Relaxed structures from a DFT study of an adatom of Ru on free-standing monolayer 2H-MoS2

They can include metastable forms and reference structures, such as a clean host or a free molecule. Learned potentials proposed many of the starting structures, and made any amorphous part.

A slab (Mo36RuS72, charge +2, net moment 2 μB), relaxed in HSE06:
109
Lattice="18.902 0 0 -9.451 16.3696 0 0 0 19" pbc="T T F"
S 3.155 1.819 7.229
S 6.298 1.818 7.215
S 9.451 1.823 7.208
S 12.607 1.819 7.215
S 15.75 1.817 7.23
S -1.573 4.542 7.226
S 1.576 4.541 7.225
S 4.727 4.547 7.216
S 7.88 4.547 7.208
S 11.025 4.545 7.208
S 14.176 4.547 7.217
S -3.153 7.271 7.21
S 0 7.273 7.214
S 3.155 7.273 7.211
S 6.301 7.273 7.209
S 9.451 7.279 7.208
S 12.604 7.274 7.209
S -4.728 10.006 7.21
S -1.573 10.002 7.208
S 1.575 10 7.208
S 4.728 10.006 7.21
S 7.882 10.004 7.217
S 11.022 10.002 7.218
S -6.302 12.731 7.227
S -3.156 12.731 7.213
S 0 12.735 7.207
S 3.158 12.733 7.212
S 6.304 12.73 7.227
S 9.451 12.733 7.232
S -4.728 15.465 7.224
S -1.573 15.46 7.21
S 1.575 15.459 7.21
S 4.728 15.465 7.224
S 0 1.821 7.253
S -7.876 15.456 7.253
S 7.879 15.458 7.252
Mo 0.001 0.002 8.789
Mo 3.162 0.007 8.788
Mo 6.309 -0.001 8.766
Mo 9.453 0.004 8.758
Mo 12.593 0 8.765
Mo 15.741 0.006 8.788
Mo 1.595 2.733 8.789
Mo 4.733 2.734 8.773
Mo 7.875 2.728 8.759
Mo 11.029 2.727 8.759
Mo 14.172 2.733 8.773
Mo 17.309 2.733 8.79
Mo -3.15 5.458 8.767
Mo 0.002 5.461 8.772
Mo 3.151 5.458 8.767
Mo 6.308 5.455 8.76
Mo 9.453 5.461 8.758
Mo 12.595 5.456 8.76
Mo -4.725 8.188 8.76
Mo -1.58 8.183 8.76
Mo 1.581 8.182 8.76
Mo 4.728 8.188 8.759
Mo 7.874 8.18 8.761
Mo 11.029 8.179 8.761
Mo -3.147 10.909 8.76
Mo 0.002 10.917 8.756
Mo 3.148 10.911 8.759
Mo 6.302 10.904 8.767
Mo 9.452 10.911 8.776
Mo 12.601 10.905 8.768
Mo -4.722 13.644 8.772
Mo -1.577 13.639 8.759
Mo 1.579 13.638 8.759
Mo 4.725 13.643 8.771
Mo 7.875 13.624 8.791
Mo 11.027 13.623 8.792
S 3.172 1.827 10.333
S 6.312 1.819 10.315
S 9.451 1.822 10.308
S 12.593 1.82 10.316
S 15.732 1.826 10.334
S 0.001 1.865 10.342
S 7.883 4.547 10.309
S 11.022 4.546 10.309
S -1.581 4.567 10.324
S 1.584 4.565 10.324
S 4.734 4.558 10.315
S 14.168 4.558 10.315
S -3.154 7.279 10.312
S 0 7.285 10.312
S 3.157 7.281 10.311
S 6.3 7.272 10.31
S 9.451 7.274 10.31
S 12.604 7.274 10.31
S -4.721 10.001 10.312
S -1.57 10.004 10.307
S 1.573 10.002 10.307
S 4.721 10.001 10.312
S 7.875 9.991 10.317
S 11.029 9.99 10.317
S -6.283 12.712 10.324
S -3.145 12.726 10.312
S 0 12.733 10.307
S 3.147 12.727 10.312
S 6.286 12.711 10.324
S 9.451 12.714 10.336
S -7.838 15.437 10.343
S 7.84 15.438 10.342
S -4.703 15.46 10.324
S -1.565 15.458 10.31
S 1.568 15.456 10.31
S 4.703 15.46 10.323
Ru 0.003 0.006 11.793

A slab (Mo36RuS72, charge -1, net moment 1 μB), relaxed in r2SCAN+rVV10:
109
Lattice="19.0338 0 0 -9.5169 16.4837 0 0 0 19" pbc="T T F"
S 0.01 1.8 7.428
S 3.181 1.836 7.376
S 6.347 1.832 7.365
S 9.522 1.831 7.36
S 12.699 1.828 7.368
S 15.872 1.825 7.387
S -1.579 4.566 7.376
S 1.585 4.573 7.371
S 4.761 4.579 7.365
S 7.935 4.58 7.361
S 11.109 4.578 7.363
S 14.283 4.57 7.37
S -3.171 7.323 7.362
S -0.001 7.319 7.364
S 3.17 7.326 7.359
S 6.347 7.33 7.36
S 9.52 7.331 7.363
S 12.691 7.326 7.364
S -4.759 10.075 7.363
S -1.589 10.071 7.36
S 1.581 10.07 7.358
S 4.755 10.073 7.359
S 7.934 10.083 7.368
S 11.1 10.083 7.37
S -6.352 12.832 7.377
S -3.179 12.822 7.365
S -0.005 12.817 7.358
S 3.167 12.817 7.36
S 6.337 12.823 7.369
S 9.518 12.831 7.387
S -7.953 15.591 7.429
S -4.764 15.569 7.371
S -1.587 15.565 7.359
S 1.585 15.564 7.359
S 4.757 15.56 7.369
S 7.943 15.574 7.414
Mo 3.192 0.027 8.938
Mo 6.352 -0.001 8.919
Mo 7.937 2.748 8.916
Mo 11.107 2.745 8.918
Mo 14.278 2.742 8.933
Mo 17.441 2.745 8.948
Mo 1.62 2.75 8.937
Mo 4.769 2.753 8.928
Mo -3.169 5.497 8.922
Mo 0.002 5.494 8.929
Mo 3.176 5.501 8.918
Mo 6.349 5.498 8.916
Mo 9.521 5.496 8.916
Mo 12.693 5.494 8.92
Mo -4.756 8.243 8.918
Mo -1.586 8.242 8.917
Mo 1.584 8.242 8.915
Mo 4.756 8.242 8.914
Mo 7.931 8.245 8.918
Mo 11.105 8.244 8.92
Mo -6.34 10.989 8.923
Mo -3.172 10.988 8.918
Mo -0.003 10.986 8.915
Mo 3.165 10.985 8.914
Mo 6.335 10.985 8.919
Mo 9.515 10.993 8.933
Mo -4.757 13.737 8.929
Mo -1.587 13.734 8.916
Mo 1.579 13.731 8.914
Mo 4.745 13.728 8.925
Mo 7.913 13.723 8.944
Mo 11.098 13.731 8.948
Mo 0 16.48 8.914
Mo 3.165 16.476 8.919
Mo 6.325 16.474 8.945
Mo 9.494 16.471 8.97
S 3.193 1.843 10.5
S 6.357 1.832 10.475
S 9.52 1.829 10.47
S 12.686 1.826 10.478
S 15.859 1.823 10.501
S -1.59 4.591 10.486
S 1.599 4.593 10.483
S 4.766 4.589 10.475
S 7.935 4.581 10.47
S 11.106 4.578 10.472
S 14.277 4.58 10.479
S -3.171 7.33 10.475
S 0.001 7.33 10.475
S 3.172 7.331 10.472
S 6.345 7.329 10.47
S 9.518 7.327 10.472
S 12.692 7.327 10.473
S -4.754 10.071 10.475
S -1.586 10.073 10.473
S 1.581 10.071 10.471
S 4.749 10.069 10.472
S 7.925 10.072 10.478
S 11.106 10.073 10.479
S -6.336 12.81 10.486
S -3.168 12.818 10.476
S -0.004 12.816 10.471
S 3.158 12.812 10.474
S 6.322 12.802 10.487
S 9.509 12.821 10.501
S -4.74 15.571 10.484
S -1.581 15.565 10.472
S 1.579 15.561 10.472
S 4.732 15.556 10.487
S 0.019 1.932 10.614
S -7.835 15.534 10.615
S 7.818 15.502 10.613
Ru 9.478 16.462 11.642

A slab (Mo36RuS72, charge -1, net moment 1 μB), relaxed in HSE06:
109
Lattice="18.902 0 0 -9.451 16.3696 0 0 0 19" pbc="T T F"
S 0.009 1.783 7.434
S 3.157 1.823 7.379
S 6.303 1.82 7.365
S 9.456 1.819 7.36
S 12.613 1.817 7.369
S 15.764 1.813 7.391
S -1.568 4.534 7.378
S 1.575 4.54 7.372
S 4.728 4.548 7.365
S 7.88 4.549 7.36
S 11.033 4.547 7.362
S 14.184 4.539 7.371
S -3.148 7.273 7.362
S -0.001 7.268 7.365
S 3.149 7.275 7.359
S 6.304 7.28 7.36
S 9.454 7.28 7.362
S 12.604 7.276 7.363
S -4.727 10.006 7.362
S -1.578 10.002 7.359
S 1.571 10.001 7.357
S 4.723 10.005 7.359
S 7.88 10.014 7.369
S 11.023 10.014 7.371
S -6.309 12.744 7.378
S -3.157 12.735 7.365
S -0.004 12.729 7.357
S 3.147 12.73 7.361
S 6.296 12.736 7.372
S 9.452 12.744 7.391
S -7.903 15.486 7.435
S -4.733 15.463 7.372
S -1.576 15.459 7.359
S 1.575 15.457 7.359
S 4.727 15.454 7.372
S 7.892 15.469 7.422
Mo 3.17 0.027 8.932
Mo 6.308 -0.001 8.911
Mo 1.608 2.732 8.932
Mo 4.737 2.735 8.92
Mo 7.882 2.73 8.907
Mo 11.03 2.727 8.909
Mo 14.179 2.725 8.926
Mo 17.32 2.728 8.944
Mo -3.147 5.46 8.915
Mo 0.003 5.457 8.921
Mo 3.154 5.463 8.911
Mo 6.305 5.461 8.907
Mo 9.455 5.459 8.907
Mo 12.605 5.457 8.911
Mo -4.723 8.186 8.909
Mo -1.575 8.186 8.909
Mo 1.574 8.185 8.907
Mo 4.724 8.186 8.905
Mo 7.877 8.188 8.909
Mo 11.029 8.187 8.911
Mo -6.296 10.913 8.915
Mo -3.149 10.913 8.909
Mo -0.003 10.911 8.905
Mo 3.144 10.91 8.906
Mo 6.292 10.91 8.912
Mo 9.449 10.916 8.926
Mo -4.724 13.643 8.922
Mo -1.575 13.64 8.907
Mo 1.569 13.637 8.906
Mo 4.713 13.634 8.919
Mo 7.86 13.627 8.941
Mo 11.022 13.635 8.944
Mo 0 16.367 8.905
Mo 3.144 16.363 8.912
Mo 6.281 16.362 8.941
Mo 9.427 16.357 8.98
S 3.172 1.832 10.484
S 6.314 1.82 10.459
S 9.454 1.817 10.454
S 12.597 1.814 10.462
S 15.747 1.814 10.487
S 7.881 4.55 10.453
S 11.029 4.547 10.455
S -1.579 4.562 10.472
S 1.588 4.561 10.468
S 4.734 4.558 10.459
S 14.178 4.551 10.463
S -3.149 7.28 10.459
S 0.001 7.281 10.459
S 3.151 7.281 10.455
S 6.301 7.279 10.454
S 9.453 7.277 10.455
S 12.605 7.277 10.457
S -4.72 10.002 10.459
S -1.575 10.004 10.455
S 1.571 10.002 10.454
S 4.717 10 10.456
S 7.87 10.002 10.462
S 11.03 10.002 10.463
S -6.29 12.721 10.471
S -3.145 12.73 10.459
S -0.003 12.728 10.454
S 3.137 12.724 10.458
S 6.278 12.713 10.473
S 9.444 12.73 10.487
S 4.699 15.449 10.473
S -4.707 15.464 10.468
S -1.57 15.458 10.455
S 1.568 15.454 10.456
S 0.017 1.92 10.596
S -7.781 15.425 10.596
S 7.757 15.391 10.602
Ru 9.402 16.343 11.643

A slab (Mo36RuS72, charge -2), relaxed in r2SCAN+rVV10:
109
Lattice="19.0338 0 0 -9.5169 16.4837 0 0 0 19" pbc="T T F"
S 0.001 1.817 7.423
S 3.166 1.827 7.4
S 6.337 1.828 7.387
S 9.517 1.829 7.383
S 12.698 1.828 7.387
S 15.869 1.827 7.399
S -1.579 4.581 7.383
S 1.581 4.582 7.383
S 4.752 4.573 7.387
S 7.928 4.577 7.384
S 11.106 4.577 7.384
S 14.283 4.573 7.387
S -3.169 7.328 7.379
S 0.001 7.329 7.379
S 3.17 7.328 7.379
S 6.343 7.327 7.382
S 9.517 7.329 7.384
S 12.692 7.327 7.382
S -4.754 10.074 7.379
S -1.583 10.074 7.376
S 1.584 10.074 7.376
S 4.755 10.074 7.379
S 7.933 10.082 7.386
S 11.102 10.082 7.386
S -6.338 12.824 7.382
S -3.168 12.818 7.378
S 0.001 12.818 7.376
S 3.17 12.819 7.378
S 6.339 12.824 7.382
S 9.518 12.829 7.398
S -7.942 15.574 7.422
S -4.758 15.561 7.383
S -1.585 15.564 7.379
S 1.586 15.564 7.379
S 4.76 15.561 7.383
S 7.944 15.575 7.423
Mo 0.001 -0.001 8.944
Mo 4.756 2.745 8.947
Mo 7.93 2.744 8.938
Mo 11.105 2.744 8.938
Mo 14.279 2.745 8.947
Mo -3.167 5.502 8.938
Mo 0.001 5.506 8.942
Mo 3.168 5.502 8.938
Mo 6.341 5.495 8.938
Mo 9.517 5.494 8.937
Mo 12.693 5.495 8.938
Mo -4.754 8.244 8.935
Mo -1.583 8.247 8.934
Mo 1.585 8.247 8.934
Mo 4.755 8.244 8.935
Mo 7.929 8.244 8.937
Mo 11.106 8.244 8.937
Mo -6.334 10.989 8.937
Mo -3.166 10.988 8.934
Mo 0.001 10.989 8.933
Mo 3.167 10.988 8.934
Mo 6.336 10.989 8.937
Mo 9.517 10.993 8.946
Mo -4.747 13.73 8.941
Mo -1.581 13.731 8.934
Mo 1.583 13.731 8.934
Mo 4.748 13.73 8.941
Mo -3.167 16.475 8.938
Mo 0.001 16.479 8.935
Mo 3.168 16.475 8.937
Mo -1.587 2.764 8.954
Mo 1.588 2.764 8.954
Mo -7.915 13.726 8.953
Mo 7.917 13.726 8.953
Mo -6.328 16.475 8.953
Mo 6.33 16.476 8.953
S 3.167 1.827 10.508
S 6.344 1.826 10.494
S 9.518 1.827 10.491
S 12.691 1.826 10.494
S 15.868 1.828 10.508
S -1.586 4.596 10.503
S 1.587 4.596 10.503
S 4.754 4.58 10.494
S 7.93 4.578 10.491
S 11.105 4.577 10.491
S 14.281 4.58 10.494
S -3.169 7.332 10.492
S 0.001 7.336 10.493
S 3.17 7.332 10.491
S 6.342 7.328 10.491
S 9.517 7.328 10.49
S 12.693 7.328 10.491
S -4.751 10.073 10.491
S -1.583 10.075 10.491
S 1.584 10.075 10.491
S 4.752 10.073 10.491
S 7.927 10.077 10.494
S 11.108 10.077 10.494
S -6.328 12.811 10.502
S -3.163 12.815 10.493
S 0.001 12.817 10.491
S 3.164 12.815 10.493
S 6.33 12.811 10.502
S 9.518 12.828 10.507
S -4.742 15.558 10.503
S -1.581 15.561 10.492
S 1.583 15.561 10.491
S 4.744 15.559 10.502
S 0.001 1.924 10.632
S -7.847 15.519 10.631
S 7.849 15.52 10.632
Ru -9.515 16.48 11.624

A slab (Mo36RuS72, charge -2), relaxed in HSE06:
109
Lattice="18.902 0 0 -9.451 16.3696 0 0 0 19" pbc="T T F"
S 0 1.802 7.432
S 3.143 1.814 7.408
S 6.292 1.816 7.394
S 9.451 1.817 7.389
S 12.61 1.816 7.394
S 15.76 1.814 7.408
S -1.569 4.548 7.391
S 1.569 4.548 7.391
S 4.719 4.541 7.394
S 7.873 4.545 7.39
S 11.029 4.545 7.39
S 14.183 4.541 7.394
S -3.147 7.277 7.386
S 0 7.277 7.386
S 3.148 7.277 7.386
S 6.299 7.276 7.389
S 9.451 7.278 7.39
S 12.603 7.276 7.389
S -4.723 10.005 7.386
S -1.573 10.004 7.382
S 1.574 10.004 7.382
S 4.723 10.005 7.386
S 7.878 10.012 7.394
S 11.025 10.012 7.394
S -6.297 12.736 7.391
S -3.149 12.731 7.385
S 0 12.73 7.382
S 3.149 12.731 7.385
S 6.297 12.736 7.391
S 9.451 12.741 7.408
S -7.89 15.468 7.431
S -4.728 15.454 7.391
S -1.575 15.457 7.386
S 1.575 15.457 7.386
S 4.728 15.454 7.391
S 7.89 15.468 7.431
Mo 4.723 2.727 8.946
Mo 7.875 2.725 8.936
Mo 11.027 2.725 8.936
Mo 14.179 2.727 8.946
Mo -3.146 5.464 8.936
Mo 0 5.467 8.941
Mo 3.146 5.464 8.936
Mo 6.298 5.457 8.936
Mo 9.451 5.456 8.935
Mo 12.605 5.457 8.936
Mo -4.721 8.187 8.933
Mo -1.573 8.19 8.932
Mo 1.574 8.19 8.932
Mo 4.722 8.187 8.933
Mo 7.874 8.187 8.936
Mo 11.029 8.187 8.936
Mo -6.291 10.913 8.936
Mo -3.145 10.912 8.932
Mo 0 10.913 8.931
Mo 3.145 10.912 8.932
Mo 6.292 10.913 8.936
Mo 9.451 10.916 8.946
Mo -4.716 13.636 8.94
Mo -1.571 13.637 8.932
Mo 1.572 13.637 8.932
Mo 4.716 13.636 8.94
Mo -3.146 16.362 8.936
Mo 0 16.365 8.933
Mo 3.146 16.362 8.936
Mo 0 -0.001 8.952
Mo -1.577 2.745 8.953
Mo 1.578 2.745 8.953
Mo -7.862 13.631 8.953
Mo 7.862 13.631 8.953
Mo -6.285 16.363 8.953
Mo 6.285 16.363 8.953
S 3.146 1.816 10.499
S 6.301 1.813 10.484
S 9.451 1.815 10.481
S 12.601 1.813 10.485
S 15.757 1.816 10.499
S 4.721 4.55 10.485
S 7.874 4.546 10.481
S 11.028 4.546 10.481
S 14.181 4.55 10.485
S -1.575 4.564 10.493
S 1.575 4.564 10.493
S -3.147 7.282 10.482
S 0 7.285 10.483
S 3.147 7.282 10.481
S 6.297 7.277 10.481
S 9.451 7.277 10.481
S 12.605 7.277 10.481
S -4.718 10.003 10.481
S -1.572 10.005 10.48
S 1.573 10.005 10.48
S 4.719 10.003 10.481
S 7.871 10.006 10.484
S 11.031 10.006 10.485
S -6.286 12.723 10.493
S -3.142 12.727 10.483
S 0 12.729 10.48
S 3.142 12.727 10.483
S 6.286 12.723 10.493
S 9.451 12.738 10.499
S -4.711 15.452 10.493
S -1.571 15.454 10.481
S 1.571 15.454 10.481
S 4.711 15.452 10.493
S 0 1.914 10.624
S -7.793 15.412 10.624
S 7.793 15.412 10.624
Ru 0 0 11.618

A slab (Mo36RuS72, charge +1, net moment 3 μB), relaxed in HSE06:
109
Lattice="18.902 0 0 -9.451 16.3696 0 0 0 19" pbc="T T F"
S 3.153 1.82 7.235
S 6.301 1.82 7.226
S 9.451 1.82 7.22
S 12.602 1.821 7.226
S 15.75 1.821 7.235
S -1.578 4.547 7.233
S 1.578 4.547 7.233
S 4.727 4.546 7.226
S 7.877 4.548 7.22
S 11.026 4.548 7.22
S 14.175 4.546 7.226
S -3.151 7.276 7.223
S 0 7.273 7.225
S 3.152 7.276 7.222
S 6.302 7.275 7.221
S 9.451 7.275 7.221
S 12.6 7.275 7.221
S -4.726 10.003 7.223
S -1.576 10.003 7.222
S 1.576 10.003 7.222
S 4.726 10.003 7.223
S 7.878 10.003 7.228
S 11.024 10.003 7.228
S -6.302 12.729 7.234
S -3.153 12.733 7.225
S 0 12.732 7.222
S 3.153 12.733 7.225
S 6.303 12.729 7.234
S 9.451 12.729 7.238
S -4.723 15.462 7.232
S -1.574 15.46 7.222
S 1.575 15.46 7.222
S 4.724 15.462 7.232
S 0 1.823 7.255
S -7.873 15.458 7.255
S 7.873 15.458 7.255
Mo 0 0 8.789
Mo 3.166 0.008 8.791
Mo 6.307 0.001 8.774
Mo 9.451 0.001 8.769
Mo 12.595 0.001 8.774
Mo 15.737 0.008 8.791
Mo 1.59 2.737 8.792
Mo 4.731 2.731 8.78
Mo 7.878 2.73 8.77
Mo 11.024 2.73 8.77
Mo 14.172 2.731 8.781
Mo 17.312 2.737 8.793
Mo -3.154 5.461 8.775
Mo 0 5.458 8.779
Mo 3.155 5.461 8.775
Mo 6.304 5.457 8.77
Mo 9.451 5.456 8.768
Mo 12.599 5.457 8.77
Mo -4.727 8.184 8.77
Mo -1.576 8.185 8.771
Mo 1.576 8.185 8.771
Mo 4.727 8.184 8.77
Mo 7.877 8.182 8.771
Mo 11.026 8.182 8.771
Mo -6.299 10.907 8.776
Mo -3.15 10.912 8.771
Mo 0 10.913 8.77
Mo 3.15 10.912 8.771
Mo 6.299 10.907 8.776
Mo 9.451 10.907 8.783
Mo -4.724 13.64 8.779
Mo -1.574 13.642 8.771
Mo 1.574 13.641 8.771
Mo 4.724 13.64 8.779
Mo 7.876 13.624 8.794
Mo 11.026 13.624 8.794
S 3.166 1.827 10.336
S 6.311 1.821 10.323
S 9.451 1.82 10.318
S 12.591 1.821 10.323
S 15.737 1.827 10.336
S 0.001 1.864 10.341
S 7.879 4.548 10.318
S 11.023 4.548 10.318
S -1.584 4.566 10.329
S 1.585 4.566 10.329
S 4.733 4.554 10.323
S 14.169 4.554 10.323
S -3.153 7.281 10.321
S 0 7.281 10.322
S 3.153 7.281 10.32
S 6.302 7.274 10.319
S 9.451 7.271 10.319
S 12.6 7.274 10.319
S -4.721 9.998 10.321
S -1.574 10.004 10.319
S 1.574 10.004 10.319
S 4.722 9.998 10.321
S 7.873 9.993 10.325
S 11.029 9.993 10.325
S -6.288 12.714 10.33
S -3.145 12.729 10.322
S 0 12.731 10.318
S 3.145 12.729 10.322
S 6.288 12.714 10.33
S 9.451 12.715 10.339
S -7.835 15.439 10.34
S 7.836 15.44 10.34
S -4.704 15.459 10.329
S -1.569 15.46 10.32
S 1.569 15.46 10.32
S 4.704 15.459 10.329
Ru 0.001 -0.001 11.78

A slab (Mo36RuS72, net moment 2 μB), relaxed in HSE06:
109
Lattice="18.902 0 0 -9.451 16.3696 0 0 0 19" pbc="T T F"
S 3.147 1.817 7.344
S 6.296 1.819 7.321
S 9.452 1.819 7.311
S 12.607 1.819 7.321
S 15.756 1.817 7.344
S -1.572 4.534 7.335
S 1.573 4.534 7.334
S 4.724 4.542 7.32
S 7.876 4.546 7.31
S 11.028 4.546 7.31
S 14.179 4.542 7.321
S -3.149 7.273 7.312
S 0.001 7.267 7.317
S 3.15 7.273 7.312
S 6.302 7.275 7.311
S 9.452 7.276 7.31
S 12.601 7.275 7.311
S -4.726 10.006 7.312
S -1.575 10.003 7.31
S 1.576 10.003 7.31
S 4.727 10.005 7.312
S 7.88 10.008 7.32
S 11.023 10.008 7.321
S -6.31 12.741 7.335
S -3.157 12.736 7.318
S 0 12.732 7.31
S 3.158 12.736 7.317
S 6.31 12.74 7.335
S 9.452 12.736 7.344
S -4.737 15.464 7.335
S -1.577 15.46 7.312
S 1.578 15.46 7.312
S 4.738 15.464 7.335
S 0.001 1.777 7.404
S -7.911 15.481 7.404
S 7.911 15.48 7.404
Mo 3.164 0.018 8.904
Mo 6.307 0 8.867
Mo 9.451 -0.001 8.858
Mo 12.595 0 8.867
Mo 15.738 0.018 8.903
Mo 1.598 2.731 8.903
Mo 4.732 2.731 8.88
Mo 7.878 2.729 8.86
Mo 11.025 2.729 8.861
Mo 14.172 2.731 8.88
Mo 17.306 2.731 8.904
Mo -3.153 5.462 8.867
Mo 0.001 5.457 8.878
Mo 3.154 5.462 8.867
Mo 6.303 5.458 8.86
Mo 9.452 5.456 8.857
Mo 12.6 5.457 8.86
Mo -4.725 8.185 8.858
Mo -1.575 8.186 8.859
Mo 1.576 8.186 8.859
Mo 4.726 8.185 8.858
Mo 7.876 8.183 8.86
Mo 11.027 8.183 8.86
Mo -6.297 10.907 8.867
Mo -3.149 10.912 8.86
Mo 0.001 10.913 8.857
Mo 3.15 10.912 8.859
Mo 6.298 10.907 8.867
Mo 9.451 10.907 8.88
Mo -4.724 13.641 8.878
Mo -1.574 13.641 8.86
Mo 1.575 13.641 8.86
Mo 4.725 13.641 8.878
Mo 7.885 13.62 8.903
Mo 11.018 13.621 8.904
Mo 0 -0.001 8.98
S 6.314 1.82 10.416
S 9.452 1.818 10.407
S 12.589 1.82 10.416
S 7.879 4.549 10.407
S 11.024 4.549 10.407
S -1.587 4.571 10.428
S 1.588 4.571 10.428
S 4.734 4.558 10.416
S 14.169 4.557 10.416
S -3.152 7.283 10.409
S 0.001 7.285 10.412
S 3.153 7.283 10.409
S 6.301 7.276 10.406
S 9.452 7.272 10.406
S 12.602 7.276 10.406
S -4.719 9.998 10.409
S -1.573 10.004 10.406
S 1.574 10.004 10.406
S 4.72 9.998 10.409
S 7.871 9.992 10.416
S 11.032 9.992 10.416
S -6.285 12.709 10.428
S -3.142 12.727 10.412
S 0 12.73 10.406
S 3.143 12.727 10.412
S 6.286 12.709 10.428
S 9.451 12.709 10.45
S -4.698 15.459 10.428
S -1.567 15.458 10.409
S 1.568 15.458 10.409
S 4.699 15.459 10.428
S 3.171 1.83 10.45
S 15.732 1.83 10.45
S 0.001 1.939 10.535
S -7.772 15.4 10.534
S 7.775 15.402 10.531
Ru 0.001 0.001 11.69

A slab (Mo36RuS72, charge +1, net moment 3 μB), relaxed in rev-vdW-DF2:
109
Lattice="19.0201 0 0 -9.5101 16.4719 0 0 0 19" pbc="T T F"
S 0 1.831 7.308
S 3.173 1.831 7.284
S 6.339 1.832 7.275
S 9.51 1.831 7.268
S 12.68 1.832 7.274
S 15.847 1.832 7.282
S -1.588 4.575 7.282
S 1.587 4.574 7.283
S 4.756 4.573 7.274
S 7.925 4.575 7.266
S 11.094 4.576 7.266
S 14.263 4.574 7.273
S -3.172 7.321 7.269
S -0.001 7.317 7.274
S 3.171 7.32 7.269
S 6.341 7.32 7.267
S 9.51 7.32 7.266
S 12.678 7.321 7.267
S -4.757 10.066 7.271
S -1.586 10.067 7.27
S 1.585 10.066 7.269
S 4.755 10.065 7.269
S 7.927 10.065 7.274
S 11.092 10.066 7.275
S -6.342 12.81 7.284
S -3.174 12.814 7.276
S -0.001 12.813 7.27
S 3.173 12.814 7.274
S 6.341 12.81 7.282
S 9.51 12.808 7.283
S -7.925 15.556 7.31
S -4.755 15.559 7.285
S -1.585 15.558 7.271
S 1.584 15.558 7.27
S 4.755 15.559 7.283
S 7.924 15.556 7.309
Mo 6.347 0.002 8.845
Mo 9.51 0.002 8.838
Mo 12.673 0.003 8.843
Mo 7.927 2.748 8.838
Mo 11.093 2.748 8.837
Mo 14.259 2.749 8.849
Mo 0 5.492 8.849
Mo 3.175 5.495 8.843
Mo 6.343 5.491 8.838
Mo 9.51 5.49 8.835
Mo 12.676 5.492 8.837
Mo 15.844 5.496 8.842
Mo -1.587 8.236 8.838
Mo 1.586 8.236 8.838
Mo 4.756 8.235 8.837
Mo 7.925 8.232 8.838
Mo 11.093 8.233 8.838
Mo 14.263 8.235 8.837
Mo -3.171 10.98 8.84
Mo 0 10.981 8.837
Mo 3.17 10.98 8.838
Mo 6.338 10.974 8.843
Mo 12.681 10.974 8.844
Mo -1.585 13.727 8.84
Mo 1.584 13.728 8.839
Mo 4.753 13.726 8.849
Mo -0.001 -0.001 8.859
Mo 3.184 0.013 8.865
Mo 15.835 0.013 8.863
Mo 4.761 2.748 8.851
Mo 1.604 2.751 8.864
Mo 17.416 2.752 8.862
Mo 9.509 10.974 8.851
Mo -4.755 13.726 8.851
Mo 7.928 13.707 8.863
Mo 11.091 13.707 8.864
S 3.187 1.841 10.431
S 6.352 1.834 10.413
S 9.51 1.832 10.406
S 12.668 1.834 10.411
S 15.832 1.841 10.429
S -0.001 1.885 10.442
S -1.597 4.597 10.418
S 1.595 4.597 10.419
S 4.763 4.585 10.412
S 7.928 4.577 10.406
S 11.092 4.577 10.405
S 14.256 4.585 10.411
S -3.174 7.327 10.408
S 0 7.327 10.41
S 3.173 7.327 10.408
S 6.341 7.32 10.406
S 9.509 7.317 10.406
S 12.678 7.32 10.406
S -4.752 10.06 10.409
S -1.584 10.066 10.407
S 1.584 10.066 10.406
S 4.751 10.06 10.408
S 7.921 10.054 10.412
S 11.097 10.054 10.412
S -6.328 12.791 10.42
S -3.164 12.808 10.412
S 0 12.81 10.407
S 3.164 12.808 10.41
S 6.327 12.791 10.418
S 9.509 12.791 10.43
S -7.88 15.529 10.444
S 7.876 15.529 10.443
S -4.732 15.556 10.421
S -1.578 15.557 10.41
S 1.578 15.557 10.409
S 4.731 15.556 10.418
Ru 19.017 0.001 11.734
